Relaxed point defects in LiSiB (P63mc)

Each is one defect in a periodic cell, named by the atoms that it adds and removes. Nearby atoms may have rearranged, and its site needn't be the most stable one. Unless it was free, the lattice is the bulk crystal's, which may come from another functional.

One Si vacancy (B36Li36Si35, charge -3, atomic moments summing to 0.6 μB), relaxed in r2SCAN:
107
Lattice="10.5451 0 0 5.2726 9.1323 0 0 0 11.6003" pbc="T T T"
Li 11.676 2.703 0.776
Li 10.532 0.497 0.962
Li 9.164 2.836 1.016
Li 3.49 0.02 1.334
Li 7.052 0.011 1.335
Li 5.263 3.018 1.316
Li 7.067 6.103 1.296
Li 10.552 6.055 1.332
Li 14.037 6.083 1.318
B 3.486 2.042 2.149
B 8.804 5.051 2.149
B 7.017 8.142 2.149
B 7.057 2.038 2.154
B 12.301 5.045 2.151
B 5.283 5.078 2.151
B 10.55 8.12 2.171
B 14.081 8.135 2.155
B 10.534 2.028 2.487
Si 1.724 1.044 2.842
Si 5.274 1.02 2.836
Si 3.477 4.037 2.797
Si 7.073 4.043 2.793
Si 10.557 4.021 2.843
Si 8.788 7.103 2.833
Si 12.309 7.101 2.837
Si 5.28 7.151 2.791
Si 8.819 1.032 2.862
Li 3.492 0.017 4.225
Li 7.054 0.013 4.233
Li 10.552 0.057 4.232
Li 8.849 3.022 4.224
Li 12.259 3.022 4.231
Li 5.279 3.072 4.199
Li 3.542 6.081 4.196
Li 7.015 6.081 4.196
Li 10.547 6.063 4.226
B 1.78 0.999 5.123
B 5.271 1.016 5.061
B 8.761 0.997 5.125
B 3.508 4.053 5.056
B 7.042 4.05 5.056
B 10.545 4.086 5.133
B 5.273 7.111 5.055
B 8.783 7.098 5.059
B 12.305 7.098 5.06
Si 5.277 5.075 5.734
Si 10.543 8.117 5.732
Si 3.516 2.037 5.756
Si 7.028 2.037 5.755
Si 10.544 2.03 5.789
Si 8.782 5.074 5.755
Si 12.31 5.074 5.758
Si 7.027 8.111 5.755
Si 14.064 8.107 5.756
Li 3.501 0.003 7.127
Li 7.034 0.001 7.123
Li 10.542 6.067 7.127
Li 10.541 0.015 7.192
Li 8.805 3.038 7.195
Li 12.272 3.034 7.201
Li 5.27 3.065 7.163
Li 3.534 6.065 7.166
Li 7.015 6.073 7.169
B 3.524 2.033 7.964
B 7.018 2.034 7.967
B 5.282 5.074 7.99
B 8.785 5.086 7.965
B 12.314 5.08 7.966
B 7.038 8.107 7.96
B 10.55 8.118 7.973
B 14.061 8.1 7.963
B 10.546 2.029 8.05
Si 5.267 1.037 8.647
Si 12.322 7.084 8.645
Si 1.806 0.975 8.71
Si 8.734 0.98 8.692
Si 3.5 4.048 8.68
Si 7.065 4.042 8.685
Si 10.537 4.134 8.722
Si 5.278 7.13 8.679
Si 8.776 7.095 8.651
Li 12.18 9.054 10.032
Li 12.12 2.942 10.107
Li 5.28 3.05 10.072
Li 3.523 6.085 10.068
Li 7.037 6.086 10.068
Li 10.547 6.214 10.07
Li 8.88 9.068 10.064
Li 10.542 0.262 10.161
Li 9.11 2.858 10.208
B 1.908 0.927 10.833
B 8.601 0.895 10.823
B 7.066 4.041 10.85
B 10.556 4.246 10.834
B 5.278 7.126 10.849
B 5.268 1.033 10.892
B 3.501 4.046 10.856
B 8.764 7.089 10.888
B 12.324 7.087 10.894
Si 3.473 2.029 11.548
Si 7.056 2.028 11.542
Si 5.281 5.073 11.547
Si 8.837 5.064 11.518
Si 12.278 5.051 11.537
Si 14.067 8.13 11.548
Si 7.037 8.16 11.531
Si 10.543 8.12 11.59

One Si vacancy (B36Li36Si35, charge -1, atomic moments summing to 1.6 μB), relaxed in r2SCAN:
107
Lattice="10.5451 0 0 5.2726 9.1323 0 0 0 11.6003" pbc="T T T"
Li 11.819 2.782 0.917
Li 10.517 0.432 1.02
Li 9.11 2.839 1.077
Li 3.5 0.01 1.333
Li 7.044 0.004 1.329
Li 5.271 3.027 1.327
Li 7.052 6.092 1.321
Li 10.547 6.066 1.329
Li 14.046 6.085 1.329
B 3.493 2.04 2.15
B 7.054 2.036 2.154
B 12.302 5.047 2.15
B 5.281 5.076 2.155
B 8.8 5.05 2.155
B 7.016 8.134 2.153
B 10.549 8.117 2.173
B 14.082 8.13 2.153
B 10.545 2.025 2.548
Si 1.76 1.018 2.847
Si 5.275 1.015 2.837
Si 3.482 4.039 2.803
Si 7.065 4.042 2.802
Si 5.277 7.142 2.8
Si 8.79 7.102 2.839
Si 12.305 7.101 2.839
Si 8.786 1.008 2.861
Si 10.553 4.062 2.857
Li 3.51 0.007 4.234
Li 7.039 0.002 4.244
Li 10.553 0.034 4.237
Li 8.821 3.032 4.234
Li 12.279 3.028 4.238
Li 5.276 3.069 4.2
Li 3.542 6.08 4.199
Li 7.014 6.081 4.2
Li 10.549 6.086 4.245
B 1.768 1.005 5.123
B 5.269 1.016 5.063
B 8.773 1.004 5.121
B 3.51 4.053 5.058
B 7.034 4.052 5.058
B 10.545 4.072 5.125
B 5.272 7.106 5.06
B 8.782 7.098 5.065
B 12.307 7.096 5.064
Si 3.519 2.039 5.748
Si 5.275 5.073 5.735
Si 7.024 8.106 5.747
Si 10.544 8.118 5.739
Si 14.066 8.103 5.749
Si 7.022 2.04 5.751
Si 10.544 2.029 5.789
Si 8.774 5.073 5.751
Si 12.315 5.073 5.751
Li 3.503 0.002 7.119
Li 7.035 -0.001 7.12
Li 10.543 6.074 7.12
Li 10.54 0.008 7.176
Li 8.795 3.033 7.18
Li 12.287 3.037 7.179
Li 5.269 3.068 7.153
Li 3.536 6.069 7.154
Li 7.007 6.072 7.159
B 3.521 2.032 7.968
B 7.022 2.032 7.966
B 10.544 2.03 8.045
B 5.28 5.075 7.989
B 8.785 5.08 7.964
B 12.313 5.079 7.967
B 7.035 8.112 7.966
B 10.548 8.118 7.973
B 14.062 8.108 7.965
Si 5.268 1.035 8.632
Si 8.772 7.094 8.633
Si 12.32 7.091 8.633
Si 1.797 0.985 8.685
Si 8.738 0.986 8.689
Si 7.058 4.044 8.673
Si 3.505 4.052 8.67
Si 10.539 4.114 8.69
Si 5.274 7.129 8.674
Li 10.544 6.219 10.02
Li 8.895 9.065 10.025
Li 12.185 9.067 10.019
Li 10.542 0.228 10.147
Li 12.168 2.966 10.092
Li 5.28 3.053 10.052
Li 3.524 6.089 10.052
Li 7.03 6.086 10.05
Li 9.021 2.906 10.173
B 1.929 0.921 10.827
B 8.61 0.905 10.827
B 7.058 4.04 10.848
B 10.556 4.258 10.819
B 5.263 1.025 10.884
B 3.505 4.05 10.853
B 5.273 7.126 10.851
B 8.774 7.092 10.879
B 12.31 7.09 10.882
Si 7.042 2.025 11.542
Si 5.28 5.076 11.545
Si 8.809 5.056 11.533
Si 12.297 5.057 11.543
Si 7.025 8.134 11.545
Si 14.062 8.123 11.545
Si 3.497 2.039 11.555
Si 10.542 8.115 11.581

One interstitial Si atom (B36Li36Si37, charge +2), loosely relaxed in r2SCAN:
109
Lattice="10.5451 0 0 5.2726 9.1323 0 0 0 11.6003" pbc="T T T"
Si 3.572 1.973 0.01
Si 10.459 1.971 0.004
Si 5.312 5.062 -0.001
Si 12.292 5.093 0.174
Li 1.744 2.987 1.424
Li 5.299 3.038 1.397
Li 8.732 3.035 1.393
Li 3.561 6.093 1.414
Li 7.022 6.068 1.441
Li 10.472 6.091 1.417
Li 5.262 9.074 1.383
Li 8.766 9.071 1.39
Li 12.292 9.112 1.352
B 3.517 2.007 2.181
B 7.022 2.001 2.187
B 10.529 2.009 2.18
B 5.276 5.056 2.199
B 8.776 5.052 2.2
B 12.297 5.057 2.239
B 7.022 8.097 2.194
B 10.54 8.1 2.184
B 14.05 8.101 2.186
Si 1.745 0.982 2.87
Si 5.267 0.988 2.861
Si 8.772 0.989 2.859
Si 3.523 4.032 2.878
Si 7.021 4.033 2.883
Si 10.518 4.031 2.878
Si 5.266 7.087 2.884
Si 8.772 7.086 2.887
Si 12.292 7.102 2.872
Li 1.748 3.021 4.255
Li 5.274 3.012 4.264
Li 8.767 3.013 4.258
Li 3.512 6.073 4.251
Li 7.017 6.065 4.268
Li 10.528 6.072 4.251
Li 8.783 9.111 4.265
Li 12.292 9.122 4.253
Li 15.801 9.112 4.264
B 1.742 0.989 5.076
B 5.258 0.984 5.081
B 8.771 0.985 5.078
B 3.506 4.027 5.066
B 7.014 4.024 5.08
B 10.525 4.027 5.067
B 5.255 7.077 5.089
B 8.77 7.076 5.089
B 12.286 7.082 5.057
Si 3.507 2.003 5.741
Si 10.523 2.004 5.738
Si 8.767 5.04 5.75
Si 12.29 5.059 5.706
Si 10.538 8.094 5.747
Si 14.036 8.097 5.747
Si 7.017 2.001 5.752
Si 5.266 5.042 5.752
Si 7.013 8.097 5.753
Li 1.741 3.007 7.108
Li 5.285 3.007 7.122
Li 8.746 3.007 7.13
Li 3.539 6.078 7.109
Li 7.021 6.061 7.123
Li 10.495 6.073 7.115
Li 8.793 9.091 7.124
Li 12.284 9.125 7.134
Li 15.781 9.092 7.121
B 12.299 5.071 7.794
B 3.528 1.992 7.957
B 7.021 2.003 7.984
B 10.511 1.989 7.958
B 5.278 5.045 7.975
B 8.765 5.038 7.971
B 7.017 8.095 7.969
B 10.536 8.095 7.975
B 14.049 8.099 7.973
Si 1.744 1.003 8.585
Si 5.272 0.992 8.65
Si 8.763 0.988 8.649
Si 3.517 4.006 8.586
Si 7.018 4.035 8.643
Si 10.52 4.005 8.591
Si 5.27 7.079 8.635
Si 8.764 7.076 8.638
Si 12.295 7.106 8.587
Li 12.284 5.019 9.693
Li 5.264 3.044 10.045
Li 8.772 3.037 10.04
Li 7.017 6.054 10.028
Li 5.26 9.099 10.019
Li 8.785 9.094 10.015
Li 12.292 9.094 10.047
Li 3.619 6.091 10.08
Li 10.428 6.117 10.074
Si 1.746 2.83 10.187
B 3.43 4.002 10.843
B 10.592 4.004 10.847
B 1.733 0.963 10.909
B 5.269 0.982 10.863
B 8.759 0.978 10.867
B 7.016 4.021 10.885
B 12.294 7.043 10.882
B 5.271 7.085 10.89
B 8.753 7.08 10.893
Si 7.015 2.004 11.558
Si 8.733 5.052 11.593
Si 7.01 8.053 11.582
Si 10.527 8.094 11.571
Si 14.052 8.09 11.564

One interstitial Si atom (B36Li36Si37, charge +4), loosely relaxed in r2SCAN:
109
Lattice="10.5451 0 0 5.2726 9.1323 0 0 0 11.6003" pbc="T T T"
Si 10.534 2.023 0.32
Li 1.823 3.078 1.441
Li 5.276 3.054 1.389
Li 8.712 3.086 1.448
Li 3.53 6.078 1.385
Li 7.009 6.077 1.393
Li 10.548 6.109 1.365
Li 5.277 9.043 1.45
Li 8.807 9.12 1.365
Li 12.287 9.122 1.368
B 3.522 2.025 2.196
B 7.037 2.027 2.198
B 5.276 5.071 2.214
B 8.796 5.081 2.19
B 12.306 5.078 2.192
B 7.043 8.122 2.194
B 10.554 8.121 2.198
B 14.062 8.123 2.199
B 10.554 2.032 2.324
Si 1.789 0.998 2.89
Si 5.277 1.014 2.86
Si 8.767 1.001 2.889
Si 3.526 4.064 2.881
Si 7.021 4.066 2.884
Si 10.548 4.093 2.884
Si 5.275 7.088 2.886
Si 8.795 7.108 2.858
Si 12.306 7.106 2.859
Li 1.775 3.053 4.23
Li 8.778 3.056 4.231
Li 10.552 6.116 4.242
Li 5.279 9.115 4.231
Li 8.816 9.121 4.247
Li 12.287 9.122 4.242
Li 5.275 3.046 4.254
Li 3.519 6.088 4.253
Li 7.038 6.092 4.256
B 1.768 1.003 5.082
B 5.274 1.011 5.09
B 8.781 1.006 5.077
B 3.509 4.052 5.093
B 7.032 4.054 5.093
B 10.545 4.065 5.076
B 5.272 7.099 5.092
B 8.792 7.1 5.085
B 12.303 7.099 5.089
Si 3.522 2.016 5.738
Si 7.029 2.018 5.734
Si 10.547 2.029 5.669
Si 5.271 5.072 5.747
Si 8.796 5.084 5.733
Si 12.297 5.083 5.734
Si 7.045 8.114 5.737
Si 10.549 8.119 5.734
Si 14.051 8.119 5.736
Li 1.825 3.081 7.042
Li 8.729 3.085 7.044
Li 5.281 9.053 7.041
Li 5.276 3.026 7.103
Li 7.04 6.086 7.1
Li 14.047 6.094 7.102
Li 10.547 6.157 7.093
Li 8.85 9.094 7.096
Li 12.249 9.097 7.098
B 10.559 2.028 7.807
B 5.275 5.071 7.945
B 3.531 2.033 7.983
B 7.036 2.036 7.982
B 8.783 5.078 7.978
B 12.318 5.08 7.981
B 7.035 8.104 7.977
B 10.555 8.122 7.996
B 14.073 8.113 7.979
Si 1.82 0.979 8.521
Si 8.748 0.986 8.508
Si 10.549 4.132 8.525
Si 3.555 4.081 8.625
Si 6.994 4.083 8.626
Si 5.278 7.052 8.623
Si 5.282 1 8.67
Si 8.811 7.114 8.674
Si 12.294 7.115 8.671
Si 10.557 2.035 9.757
Li 1.989 3.171 10.047
Li 8.572 3.184 10.046
Li 5.275 8.87 10.032
Li 3.514 0.02 10.078
Li 7.054 0.016 10.074
Li 5.274 3.043 10.053
Li 3.519 6.093 10.056
Li 7.039 6.095 10.055
Li 10.559 6.081 10.09
B 5.273 1.009 10.891
B 1.658 1.069 10.882
B 8.872 1.066 10.921
B 10.546 3.946 10.895
B 3.556 4.079 10.921
B 6.985 4.081 10.917
B 5.273 7.049 10.924
B 8.798 7.109 10.882
B 12.302 7.104 10.89
Si 3.529 2.063 11.582
Si 7.019 2.062 11.583
Si 5.273 5.07 11.593
Si 8.754 5.08 11.583
Si 12.338 5.068 11.582
Si 7.016 8.089 11.579
Si 10.551 8.122 11.571
Si 14.082 8.092 11.584

One interstitial Si atom (B36Li36Si37, charge -2), loosely relaxed in r2SCAN:
109
Lattice="10.5451 0 0 5.2726 9.1323 0 0 0 11.6003" pbc="T T T"
Si 11.018 2.309 0.094
Si 9.234 1.258 0.395
Li 3.521 0.04 1.32
Li 5.309 3.031 1.31
Li 7.085 6.115 1.296
Li 10.585 6.072 1.322
Li 14.071 6.11 1.317
Li 12.296 9.125 1.334
Li 8.679 3.171 1.427
Li 5.337 8.991 1.463
Li 1.942 3.143 1.597
B 5.317 5.096 2.143
B 3.579 2.038 2.194
B 6.986 2.035 2.217
B 8.826 5.101 2.185
B 12.34 5.119 2.194
B 7.075 8.131 2.178
B 10.56 8.123 2.168
B 14.047 8.062 2.213
B 10.718 2.131 2.254
Si 8.833 1.039 2.638
Si 8.82 7.121 2.837
Si 1.826 1.041 2.886
Si 5.283 1.03 2.86
Si 3.592 4.098 2.875
Si 7.027 4.08 2.855
Si 10.599 4.099 2.881
Si 5.289 7.083 2.852
Si 12.325 7.1 2.861
Li 7.141 0.065 4.168
Li 10.5 0.062 4.195
Li 5.314 3.022 4.241
Li 8.821 2.977 4.193
Li 1.767 3.057 4.243
Li 7.068 6.111 4.235
Li 14.063 6.132 4.242
Li 3.543 0.005 4.266
Li 10.565 6.104 4.26
B 7.049 4.069 5.045
B 5.292 7.111 5.045
B 1.778 1.014 5.082
B 5.289 1.003 5.061
B 8.804 1.023 5.146
B 3.552 4.076 5.056
B 10.559 4.072 5.087
B 8.8 7.106 5.068
B 12.305 7.118 5.061
Si 3.534 2.041 5.741
Si 7.045 2.04 5.737
Si 5.307 5.094 5.73
Si 8.8 5.071 5.741
Si 12.325 5.08 5.743
Si 7.036 8.13 5.742
Si 10.559 8.123 5.736
Si 14.075 8.119 5.738
Si 10.549 2.032 5.767
Li 3.515 0.009 7.128
Li 12.29 3.034 7.146
Li 5.288 3.081 7.103
Li 3.553 6.077 7.112
Li 10.554 6.081 7.121
Li 12.285 9.118 7.08
Li 10.533 0.018 7.155
Li 8.802 3.02 7.153
Li 7.046 6.094 7.154
B 7.009 2.049 7.884
B 3.52 2.055 7.931
B 12.331 5.062 7.928
B 14.067 8.086 7.886
B 10.544 2.028 8.014
B 5.312 5.095 7.96
B 8.812 5.078 7.953
B 7.048 8.134 7.957
B 10.561 8.123 7.967
Si 8.667 0.942 8.574
Si 5.248 1.075 8.605
Si 7.082 4.04 8.646
Si 3.559 4.083 8.609
Si 12.34 7.049 8.604
Si 8.797 7.105 8.64
Si 5.282 7.154 8.647
Si 1.771 1.018 8.663
Si 10.554 4.071 8.659
Li 1.85 3.098 9.911
Li 11.916 8.907 9.911
Li 5.28 3.077 10.025
Li 3.543 6.074 10.023
Li 7.028 6.091 10.029
Li 10.564 6.134 10.036
Li 8.831 9.123 10.028
Li 10.462 0.268 10.229
Li 8.978 2.836 10.221
B 8.275 0.712 10.473
B 1.883 1.055 10.825
B 7.078 4.024 10.829
B 10.641 4.148 10.816
B 5.268 7.155 10.828
B 5.207 1.05 10.871
B 3.549 4.074 10.863
B 12.304 7.021 10.868
B 8.773 7.092 10.867
Si 6.968 1.965 11.434
Si 13.981 8.083 11.443
Si 3.53 2.044 11.518
Si 8.837 5.048 11.506
Si 5.304 5.09 11.531
Si 12.322 5.074 11.517
Si 7.023 8.175 11.514
Si 10.515 8.1 11.573

One interstitial Si atom (B36Li36Si37, charge -4), loosely relaxed in r2SCAN:
109
Lattice="10.5451 0 0 5.2726 9.1323 0 0 0 11.6003" pbc="T T T"
Li 8.876 9.097 1.027
Li 5.373 3.069 1.319
Li 8.55 3.198 1.259
Li 3.521 6.085 1.311
Li 7.066 6.052 1.338
Li 10.563 6.094 1.314
Li 12.309 9.127 1.339
Li 0.215 0.151 1.474
Li 1.716 2.656 1.561
B 10.171 2.292 1.946
B 3.718 2.056 2.03
B 7.156 8.009 2.024
B 12.316 5.015 2.107
B 5.282 5.101 2.149
B 10.586 8.102 2.128
B 14.104 8.136 2.108
B 7.005 1.984 2.181
B 8.798 5.152 2.167
Si 5.238 0.99 2.831
Si 8.769 1.043 2.792
Si 3.534 4.009 2.778
Si 7.029 4.073 2.845
Si 10.501 4.102 2.757
Si 12.339 7.09 2.792
Si 5.338 7.181 2.79
Si 8.8 7.166 2.823
Si 2.513 0.661 2.906
Si 11.112 1.446 3.362
Li 3.587 6.068 4.14
Li 7.034 0.011 4.164
Li 5.287 3.003 4.184
Li 8.791 3.061 4.171
Li 7.066 6.117 4.183
Li 10.534 6.101 4.171
Li 1.893 2.981 4.396
Li 5.214 8.921 4.542
Li 3.481 0.034 4.773
B 10.554 4.105 5.04
B 12.324 7.078 5.005
B 5.308 1.015 5.077
B 8.732 1.01 5.064
B 7.046 4.049 5.059
B 3.565 4.055 5.055
B 5.287 7.022 5.094
B 8.8 7.083 5.058
Si 10.573 2.012 5.51
Si 7.031 2.016 5.74
Si 5.298 5.04 5.723
Si 8.811 5.079 5.736
Si 12.324 5.086 5.697
Si 10.603 8.09 5.731
Si 14.014 8.069 5.745
Si 3.602 2.073 5.88
Si 7.039 8.031 5.876
B 1.833 0.991 5.999
Li 12.138 3.068 7.035
Li 7.056 0.031 7.145
Li 10.448 0.107 7.058
Li 8.888 2.976 7.071
Li 3.556 6.046 7.128
Li 10.559 6.043 7.121
Li 5.344 3.049 7.215
Li 7.045 6.022 7.187
Li 8.875 9.085 7.156
B 12.33 5.062 7.937
B 10.598 8.092 7.94
B 14.072 8.097 7.944
B 7.07 2.032 7.974
B 3.616 2.078 8.017
B 5.292 5.064 7.973
B 8.817 5.055 7.955
B 7.046 8.011 8.018
Si 1.771 1.017 8.111
B 10.504 2.052 8.117
Si 12.335 7.08 8.626
Si 5.319 0.998 8.668
Si 8.803 1.018 8.677
Si 7.072 4.042 8.651
Si 10.552 4.047 8.665
Si 3.527 4.061 8.654
Si 5.281 7.098 8.651
Si 8.831 7.079 8.656
Li 0.242 0.17 9.91
Li 3.294 0.154 9.913
Li 1.744 2.782 9.905
Li 5.275 3.038 10.012
Li 8.825 3.027 10.031
Li 7.047 6.118 10.003
Li 10.595 6.07 10.039
Li 12.348 9.101 10.043
Li 3.532 6.091 10.066
B 5.277 0.978 10.819
B 8.792 0.985 10.828
B 3.52 4.056 10.82
B 10.558 4.072 10.825
B 5.286 7.113 10.823
B 8.823 7.124 10.804
B 12.335 7.076 10.837
B 7.05 4.052 10.86
B 1.751 1.035 11.152
Si 7.026 1.98 11.526
Si 12.317 4.992 11.534
Si 5.287 5.083 11.523
Si 8.816 5.119 11.517
Si 7.033 8.105 11.541
Si 10.597 8.091 11.477
Si 14.123 8.138 11.533
Si 3.53 2.074 11.551
Si 10.49 2.073 11.559

One interstitial Si atom (B36Li36Si37, charge +1, atomic moments summing to 0.4 μB), loosely relaxed in r2SCAN:
109
Lattice="10.5451 0 0 5.2726 9.1323 0 0 0 11.6003" pbc="T T T"
Si 3.557 1.978 0.009
Si 12.294 5.087 0.177
Li 12.292 9.108 1.339
Li 1.74 2.984 1.408
Li 5.29 3.036 1.373
Li 8.738 3.035 1.381
Li 3.563 6.08 1.397
Li 7.028 6.076 1.438
Li 10.47 6.083 1.401
Li 5.266 9.075 1.372
Li 8.76 9.074 1.374
B 3.515 2.004 2.18
B 7.022 2.001 2.177
B 10.527 2.005 2.176
B 8.774 5.049 2.194
B 5.28 5.056 2.189
B 12.296 5.058 2.241
B 7.021 8.095 2.192
B 10.538 8.098 2.179
B 14.051 8.096 2.176
Si 5.265 0.987 2.85
Si 8.769 0.984 2.849
Si 1.746 0.982 2.865
Si 3.52 4.03 2.871
Si 7.019 4.032 2.873
Si 10.521 4.031 2.873
Si 5.264 7.083 2.878
Si 8.775 7.084 2.882
Si 12.291 7.096 2.865
Li 3.509 6.07 4.248
Li 12.29 9.121 4.247
Li 1.748 3.018 4.256
Li 5.273 3.011 4.256
Li 8.765 3.013 4.251
Li 7.016 6.065 4.261
Li 10.533 6.07 4.251
Li 8.782 9.113 4.262
Li 15.801 9.111 4.258
B 1.74 0.986 5.074
B 5.257 0.983 5.073
B 8.771 0.983 5.067
B 3.507 4.023 5.064
B 7.014 4.024 5.074
B 10.523 4.023 5.062
B 5.254 7.075 5.083
B 8.77 7.074 5.081
B 12.286 7.082 5.057
Si 3.509 1.999 5.747
Si 7.016 1.999 5.748
Si 10.517 1.999 5.742
Si 8.766 5.04 5.747
Si 12.289 5.055 5.71
Si 10.535 8.094 5.749
Si 14.038 8.096 5.746
Si 5.266 5.04 5.751
Si 7.013 8.092 5.755
Li 1.739 2.994 7.121
Li 5.281 3.009 7.13
Li 8.745 3.007 7.132
Li 3.539 6.071 7.119
Li 7.021 6.059 7.127
Li 10.494 6.069 7.122
Li 8.781 9.095 7.138
Li 12.285 9.123 7.136
Li 15.792 9.095 7.133
B 12.297 5.065 7.796
B 3.529 1.991 7.956
B 7.021 2.001 7.977
B 10.507 1.988 7.951
B 5.275 5.041 7.975
B 8.768 5.035 7.968
B 7.016 8.096 7.959
B 10.537 8.097 7.976
B 14.05 8.099 7.972
Si 1.742 1.02 8.63
Si 8.766 0.991 8.646
Si 3.507 3.996 8.605
Si 7.019 4.031 8.643
Si 10.524 3.996 8.6
Si 5.274 7.079 8.635
Si 8.762 7.078 8.636
Si 12.296 7.102 8.592
Si 5.271 0.999 8.652
Li 12.284 5.02 9.698
Li 7.021 6.056 10.03
Li 5.263 9.106 10.029
Li 8.79 9.101 10.029
Li 8.78 3.045 10.05
Li 5.258 3.061 10.067
Li 3.629 6.085 10.094
Li 10.427 6.115 10.082
Li 12.294 9.1 10.051
Si 1.718 2.858 10.277
B 1.746 0.946 10.894
B 5.274 0.993 10.88
B 8.759 0.984 10.88
B 3.432 4.008 10.88
B 7.021 4.023 10.883
B 10.586 4.023 10.865
B 12.3 7.048 10.895
B 5.277 7.091 10.89
B 8.756 7.086 10.889
Si 7.021 2.004 11.553
Si 10.463 1.972 11.598
Si 5.336 5.076 11.588
Si 8.722 5.053 11.582
Si 7.009 8.055 11.569
Si 10.526 8.096 11.569
Si 14.056 8.093 11.557

One interstitial Si atom (B36Li36Si37, charge +3, atomic moments summing to 0.5 μB), loosely relaxed in r2SCAN:
109
Lattice="10.5451 0 0 5.2726 9.1323 0 0 0 11.6003" pbc="T T T"
Si 10.371 1.933 0.211
Li 12.292 3.033 1.352
Li 5.266 3.065 1.39
Li 8.684 3.089 1.445
Li 3.537 6.067 1.388
Li 7.027 6.087 1.395
Li 10.544 6.096 1.372
Li 5.265 9.018 1.446
Li 8.797 9.124 1.367
Li 12.29 9.125 1.37
B 3.507 2.029 2.188
B 7.014 2.025 2.205
B 5.284 5.077 2.213
B 8.797 5.076 2.185
B 12.301 5.064 2.186
B 7.04 8.123 2.189
B 10.549 8.116 2.193
B 14.05 8.104 2.205
B 10.528 2.018 2.26
Si 1.768 1.006 2.871
Si 5.265 1.012 2.862
Si 8.76 0.997 2.88
Si 3.513 4.056 2.868
Si 7.018 4.066 2.889
Si 10.543 4.07 2.868
Si 5.274 7.086 2.89
Si 8.795 7.106 2.858
Si 12.299 7.097 2.862
Li 5.275 3.045 4.25
Li 8.775 3.046 4.242
Li 1.774 3.053 4.237
Li 10.549 6.1 4.242
Li 5.27 9.12 4.242
Li 8.798 9.127 4.246
Li 12.291 9.124 4.239
Li 3.518 6.088 4.251
Li 7.039 6.093 4.261
B 1.759 1.01 5.079
B 5.267 1.008 5.076
B 8.778 1.005 5.082
B 3.514 4.054 5.085
B 7.031 4.053 5.091
B 10.545 4.057 5.073
B 5.272 7.1 5.089
B 8.791 7.101 5.082
B 12.299 7.096 5.078
Si 3.523 2.025 5.738
Si 7.022 2.014 5.742
Si 10.542 2.029 5.691
Si 5.279 5.077 5.747
Si 8.794 5.076 5.739
Si 12.304 5.077 5.735
Si 7.036 8.118 5.742
Si 10.556 8.122 5.727
Si 14.048 8.118 5.746
Li 5.294 3.038 7.103
Li 1.794 3.059 7.098
Li 8.713 3.059 7.082
Li 7.042 6.089 7.118
Li 14.067 6.108 7.105
Li 10.553 6.166 7.076
Li 5.256 9.068 7.088
Li 8.86 9.094 7.073
Li 12.272 9.11 7.126
B 10.478 1.999 7.833
B 3.548 2.037 7.962
B 7.018 2.026 7.987
B 5.299 5.088 7.953
B 8.79 5.081 7.964
B 12.33 5.092 7.963
B 7.041 8.114 7.961
B 10.558 8.123 7.996
B 14.06 8.11 7.986
Si 1.877 0.964 8.541
Si 10.56 4.178 8.53
Si 8.722 0.982 8.622
Si 3.59 4.1 8.591
Si 7.023 4.066 8.647
Si 5.278 7.091 8.646
Si 5.276 1.013 8.66
Si 8.81 7.113 8.661
Si 12.303 7.105 8.663
Si 10.883 2.21 9.708
Li 7.033 6.09 10.041
Li 5.279 3.045 10.055
Li 8.657 3.061 10.085
Li 2.141 3.282 10.064
Li 3.523 6.09 10.056
Li 10.552 6.107 10.093
Li 5.215 9.004 10.08
Li 8.819 9.122 10.09
Li 12.26 9.108 10.082
B 1.708 1.09 10.845
B 5.247 1.011 10.896
B 8.721 0.976 10.934
B 10.588 3.965 10.856
B 7.017 4.058 10.902
B 5.271 7.085 10.906
B 8.786 7.097 10.881
B 12.291 7.079 10.896
B 3.614 4.109 10.967
Si 6.984 2.025 11.592
Si 3.542 2.056 11.585
Si 5.31 5.09 11.595
Si 8.762 5.062 11.567
Si 12.34 5.082 11.592
Si 7.007 8.102 11.564
Si 10.539 8.112 11.584
Si 14.036 8.079 11.592
